Relaxed crystal structures

Cs2CrCl4 (Cmce), relaxed in r2SCAN+U+rVV10:
{"group": "Cmce", "cell": {"a": 16.443, "b": 7.292, "c": 7.292}, "sites": [["Cr", "4a", 0, 0, 0], ["Cs", "8d", 0.3579, 0, 0], ["Cl", "8d", 0.1481, 0, 0], ["Cl", "8f", 0, 0.2326, 0.2326]]}

CsCrCl3 (Cc), relaxed in r2SCAN+U+rVV10:
{"group": "Cc", "cell": {"a": 7.146, "b": 12.519, "c": 11.914, "beta": 90.87}, "sites": [["Cs", "4a", 0, 0.9951, 0], ["Cs", "4a", -0.0012, 0.6628, 0.2522], ["Cr", "4a", 0.9975, 0.3247, 0.1216], ["Cr", "4a", -0.0036, 0.3355, 0.3832], ["Cl", "4a", -0.0003, 0.4832, 0.0111], ["Cl", "4a", 0.2622, 0.2437, 0.9989], ["Cl", "4a", 0.743, 0.245, -0.0017], ["Cl", "4a", 0.2297, 0.4067, 0.2584], ["Cl", "4a", -0.0023, 0.1674, 0.2354], ["Cl", "4a", 0.757, 0.4093, 0.2611]]}

Cs2Cr2Cl5F (Cc), relaxed in r2SCAN+U+rVV10:
{"group": "Cc", "cell": {"a": 7.145, "b": 12.454, "c": 11.778, "beta": 94.48}, "sites": [["Cs", "4a", 0, 0.9972, 0], ["Cs", "4a", 0.9931, 0.6472, 0.2627], ["Cr", "4a", 0.9796, 0.3242, 0.1317], ["Cr", "4a", 0.9734, 0.3312, 0.3868], ["Cl", "4a", 0.0041, 0.4878, 0.0232], ["Cl", "4a", 0.2748, 0.2487, 1.015], ["Cl", "4a", 0.7626, 0.2447, -0.0141], ["F", "4a", 0.127, 0.3882, 0.2667], ["Cl", "4a", 0.9804, 0.1609, 0.2413], ["Cl", "4a", 0.71, 0.4018, 0.2668]]}

Cs2Cr2Cl5F (Cc), relaxed in r2SCAN+U+rVV10:
{"group": "Cc", "cell": {"a": 6.918, "b": 12.612, "c": 11.861, "beta": 100.87}, "sites": [["Cs", "4a", 0, 0.9948, 0], ["Cs", "4a", -0.0221, 0.6413, 0.2724], ["Cr", "4a", 0.9563, 0.3153, 0.1235], ["Cr", "4a", 0.0026, 0.3111, 0.4031], ["Cl", "4a", 0.9927, 0.4817, 0.0294], ["Cl", "4a", 0.2775, 0.2505, 1.0163], ["F", "4a", 0.7328, 0.2659, -0.0003], ["Cl", "4a", 0.2144, 0.377, 0.2799], ["Cl", "4a", -0.0423, 0.1512, 0.2277], ["Cl", "4a", 0.7338, 0.3916, 0.2727]]}

Cs2Cr2HCl5 (Cc), relaxed in r2SCAN+U+rVV10:
{"group": "Cc", "cell": {"a": 7.108, "b": 12.587, "c": 11.654, "beta": 94.32}, "sites": [["Cs", "4a", 0, 0.9916, 0], ["Cs", "4a", 0.9856, 0.6471, 0.2615], ["Cr", "4a", 0.9814, 0.3168, 0.1328], ["Cr", "4a", 0.9707, 0.3295, 0.3755], ["Cl", "4a", 0.0025, 0.4798, 0.0278], ["Cl", "4a", 0.2715, 0.2441, 1.0128], ["Cl", "4a", 0.7568, 0.2368, -0.019], ["H", "4a", 0.1073, 0.3725, 0.2594], ["Cl", "4a", 0.9713, 0.1541, 0.2382], ["Cl", "4a", 0.703, 0.4, 0.2653]]}

TlCrCl3 (Cc), relaxed in r2SCAN+U+rVV10:
{"group": "Cc", "cell": {"a": 6.904, "b": 12.003, "c": 11.948, "beta": 92.99}, "sites": [["Tl", "4a", 0, 0.0161, 0], ["Tl", "4a", -0.0141, 0.6669, 0.2592], ["Cr", "4a", 0.9854, 0.3406, 0.1285], ["Cr", "4a", -0.0171, 0.3224, 0.3882], ["Cl", "4a", 0.9978, 0.5164, 0.0382], ["Cl", "4a", 0.2567, 0.273, 0.9962], ["Cl", "4a", 0.7429, 0.2824, 0.9834], ["Cl", "4a", 0.2179, 0.4099, 0.2746], ["Cl", "4a", -0.0239, 0.1651, 0.2206], ["Cl", "4a", 0.73, 0.4134, 0.276]]}

KCrCl3 (Cc), relaxed in r2SCAN+U+rVV10:
{"group": "Cc", "cell": {"a": 6.888, "b": 11.903, "c": 12.039, "beta": 93.72}, "sites": [["K", "4a", 0, 0.023, 0], ["K", "4a", 0.9829, 0.6702, 0.2667], ["Cr", "4a", 0.984, 0.3475, 0.1327], ["Cr", "4a", 0.9805, 0.3151, 0.3935], ["Cl", "4a", 0.9898, 0.53, 0.0523], ["Cl", "4a", 0.2597, 0.2911, 0.9951], ["Cl", "4a", 0.7473, 0.2932, 0.9812], ["Cl", "4a", 0.2107, 0.413, 0.2852], ["Cl", "4a", 0.9821, 0.1662, 0.2148], ["Cl", "4a", 0.7231, 0.4074, 0.2842]]}

CsTlCr2Cl6 (Cc), relaxed in r2SCAN+U+rVV10:
{"group": "Cc", "cell": {"a": 7.042, "b": 12.28, "c": 11.898, "beta": 91.73}, "sites": [["Tl", "4a", 0, 0.0104, 0], ["Cs", "4a", -0.0205, 0.6629, 0.2558], ["Cr", "4a", 0.9783, 0.3298, 0.1256], ["Cr", "4a", -0.0246, 0.3304, 0.3862], ["Cl", "4a", 0.9843, 0.4938, 0.0197], ["Cl", "4a", 0.2431, 0.2523, 0.9994], ["Cl", "4a", 0.7213, 0.2616, 0.9975], ["Cl", "4a", 0.2109, 0.406, 0.2657], ["Cl", "4a", -0.0248, 0.1632, 0.2286], ["Cl", "4a", 0.7294, 0.4125, 0.2696]]}

CsTlCr2Cl6 (Cc), relaxed in r2SCAN+U+rVV10:
{"group": "Cc", "cell": {"a": 7.061, "b": 12.362, "c": 11.76, "beta": 90.66}, "sites": [["Cs", "4a", 0, 0.0108, 0], ["Tl", "4a", 0.0038, 0.6632, 0.2511], ["Cr", "4a", 1.003, 0.3408, 0.1191], ["Cr", "4a", 0.0024, 0.3204, 0.3797], ["Cl", "4a", 1.0002, 0.5261, 0.0007], ["Cl", "4a", 0.2348, 0.2661, 0.9954], ["Cl", "4a", 0.7556, 0.2649, 0.9996], ["Cl", "4a", 0.2473, 0.4103, 0.2439], ["Cl", "4a", 0.0024, 0.1656, 0.2582], ["Cl", "4a", 0.7676, 0.41, 0.2472]]}

InCrCl3 (Cc), relaxed in r2SCAN+U+rVV10:
{"group": "Cc", "cell": {"a": 6.91, "b": 11.987, "c": 11.975, "beta": 93.3}, "sites": [["In", "4a", 0, 0.0203, 0], ["In", "4a", 0.9808, 0.6656, 0.2629], ["Cr", "4a", 0.9683, 0.3421, 0.1303], ["Cr", "4a", 0.9664, 0.3201, 0.3906], ["Cl", "4a", 0.9769, 0.5203, 0.0437], ["Cl", "4a", 0.2389, 0.2766, 0.9959], ["Cl", "4a", 0.7259, 0.2876, 0.9836], ["Cl", "4a", 0.1985, 0.4096, 0.2779], ["Cl", "4a", 0.9556, 0.1656, 0.22], ["Cl", "4a", 0.7127, 0.4138, 0.2807]]}
